Relaxed surfaces of NiIr2 (Immm)

Miller indices refer to the conventional cell with roughly a = 2.7 Å, b = 3.7 Å, c = 7.9 Å. A slab's termination, or an adsorbate's site, needn't be the most stable one. Unless it was free, the lattice is the bulk crystal's, which may come from another functional.

A (110) slab with C added as an adsorbate (CIr24Ni12), relaxed in RPBE with the first 18 atoms held:
37
Lattice="-6.8661 4.0053 0 -0.0717 -8.0107 0 0 0 20.9439" pbc="T T F"
Ni -6.936 -4.002 5.913
Ni -2.335 -4.002 5.913
Ni -4.6 0.003 5.913
Ir -2.368 -6.661 5.968
Ir -4.633 -5.34 5.968
Ir -4.633 -2.656 5.968
Ir -0.032 -2.656 5.968
Ir -6.897 -1.335 5.968
Ir -2.296 -1.335 5.968
Ir -1.561 -5.272 8.127
Ir -3.821 -3.953 8.127
Ir -3.825 -1.267 8.127
Ir -6.086 0.052 8.127
Ir -1.485 0.052 8.127
Ir -6.09 2.738 8.127
Ni -6.131 -2.622 8.154
Ni -1.53 -2.622 8.154
Ni -3.794 1.383 8.154
Ir -0.744 -6.583 10.321
Ni -3.047 -5.222 10.276
Ir -5.364 -3.888 10.321
Ir -0.752 -3.883 10.331
Ir -3.011 -2.565 10.331
Ni -5.307 -1.209 10.297
Ni -0.716 -1.226 10.287
Ir -3.003 0.117 10.316
Ir -5.287 1.449 10.316
Ir -2.283 -6.456 12.46
Ir -4.497 -5.164 12.46
Ni -2.258 -3.869 12.51
Ir -4.576 -2.523 12.497
Ir -6.811 -1.219 12.497
Ni -4.5 0.176 12.539
Ir -2.314 -1.172 12.559
Ir -6.749 1.415 12.559
Ni -6.851 -3.855 12.653
C -0.732 -1.252 13.615

A (110) slab with C added as an adsorbate (CIr24Ni12), relaxed in RPBE with the first 18 atoms held:
37
Lattice="-6.8661 4.0053 0 -0.0717 -8.0107 0 0 0 20.9439" pbc="T T F"
Ni -6.936 -4.002 5.913
Ni -2.335 -4.002 5.913
Ni -4.6 0.003 5.913
Ir -2.368 -6.661 5.968
Ir -4.633 -5.34 5.968
Ir -4.633 -2.656 5.968
Ir -0.032 -2.656 5.968
Ir -6.897 -1.335 5.968
Ir -2.296 -1.335 5.968
Ir -1.561 -5.272 8.127
Ir -3.821 -3.953 8.127
Ir -3.825 -1.267 8.127
Ir -6.086 0.052 8.127
Ir -1.485 0.052 8.127
Ir -6.09 2.738 8.127
Ni -6.131 -2.622 8.154
Ni -1.53 -2.622 8.154
Ni -3.794 1.383 8.154
Ir -0.741 -6.589 10.323
Ni -3.065 -5.229 10.312
Ir -5.354 -3.891 10.293
Ir -0.754 -3.894 10.303
Ir -3.037 -2.577 10.325
Ni -5.312 -1.225 10.296
Ni -0.705 -1.211 10.299
Ir -3.022 0.109 10.326
Ir -5.288 1.441 10.314
Ir -2.231 -6.535 12.496
Ir -4.502 -5.279 12.545
Ni -2.217 -3.855 12.496
Ir -4.513 -2.413 12.545
Ir -2.166 -1.16 12.495
Ir -6.84 -1.143 12.467
Ir -6.852 1.459 12.468
Ni -4.514 0.164 12.554
Ni -6.811 -3.847 12.658
C -5.155 -3.847 13.616

A (110) slab with O2H added as an adsorbate (HIr24Ni12O2), relaxed in RPBE with the first 18 atoms held:
39
Lattice="-6.8661 4.0053 0 -0.0717 -8.0107 0 0 0 20.9439" pbc="T T F"
Ni -6.936 -4.002 5.913
Ni -2.335 -4.002 5.913
Ni -4.6 0.003 5.913
Ir -2.368 -6.661 5.968
Ir -4.633 -5.34 5.968
Ir -4.633 -2.656 5.968
Ir -0.032 -2.656 5.968
Ir -6.897 -1.335 5.968
Ir -2.296 -1.335 5.968
Ir -1.561 -5.272 8.127
Ir -3.821 -3.953 8.127
Ir -3.825 -1.267 8.127
Ir -6.086 0.052 8.127
Ir -1.485 0.052 8.127
Ir -6.09 2.738 8.127
Ni -6.131 -2.622 8.154
Ni -1.53 -2.622 8.154
Ni -3.794 1.383 8.154
Ni -3.04 -5.242 10.326
Ir -5.372 -3.889 10.291
Ir -3.011 -2.564 10.286
Ni -5.342 -1.221 10.308
Ni -0.717 -1.223 10.267
Ir -3.008 0.124 10.314
Ir -5.29 1.424 10.302
Ir -0.777 -6.552 10.38
Ir -0.726 -3.942 10.363
Ir -4.546 -2.513 12.447
Ir -4.583 -5.171 12.458
Ni -6.843 -3.875 12.481
Ni -2.305 -3.823 12.478
Ir -2.244 -1.237 12.453
Ni -4.533 0.16 12.459
Ir -6.817 1.584 12.453
Ir -2.359 -6.514 12.565
Ir -6.787 -1.166 12.666
O -0.13 -4.992 14.432
O -2.206 1.253 14.515
H -1.555 -6.172 14.849

A (110) slab with O2H added as an adsorbate (HIr24Ni12O2), relaxed in RPBE with the first 18 atoms held:
39
Lattice="-6.8661 4.0053 0 -0.0717 -8.0107 0 0 0 20.9439" pbc="T T F"
Ni -6.936 -4.002 5.913
Ni -2.335 -4.002 5.913
Ni -4.6 0.003 5.913
Ir -2.368 -6.661 5.968
Ir -4.633 -5.34 5.968
Ir -4.633 -2.656 5.968
Ir -0.032 -2.656 5.968
Ir -6.897 -1.335 5.968
Ir -2.296 -1.335 5.968
Ir -1.561 -5.272 8.127
Ir -3.821 -3.953 8.127
Ir -3.825 -1.267 8.127
Ir -6.086 0.052 8.127
Ir -1.485 0.052 8.127
Ir -6.09 2.738 8.127
Ni -6.131 -2.622 8.154
Ni -1.53 -2.622 8.154
Ni -3.794 1.383 8.154
Ir -0.749 -6.579 10.304
Ni -3.039 -5.228 10.297
Ir -5.356 -3.892 10.306
Ir -0.745 -3.898 10.316
Ir -3.021 -2.561 10.304
Ni -5.332 -1.199 10.348
Ni -0.711 -1.224 10.281
Ir -5.28 1.43 10.316
Ir -3.003 0.137 10.35
Ir -2.252 -6.526 12.536
Ir -4.546 -5.193 12.465
Ni -6.806 -3.898 12.484
Ni -2.259 -3.807 12.48
Ir -4.525 -2.514 12.468
Ir -6.818 -1.205 12.538
Ir -2.211 -1.204 12.477
Ni -4.513 0.157 12.528
Ir -6.8 1.514 12.47
O -1.176 -5.698 14.215
O -0.545 -6.721 15.177
H -1.297 -6.808 15.8
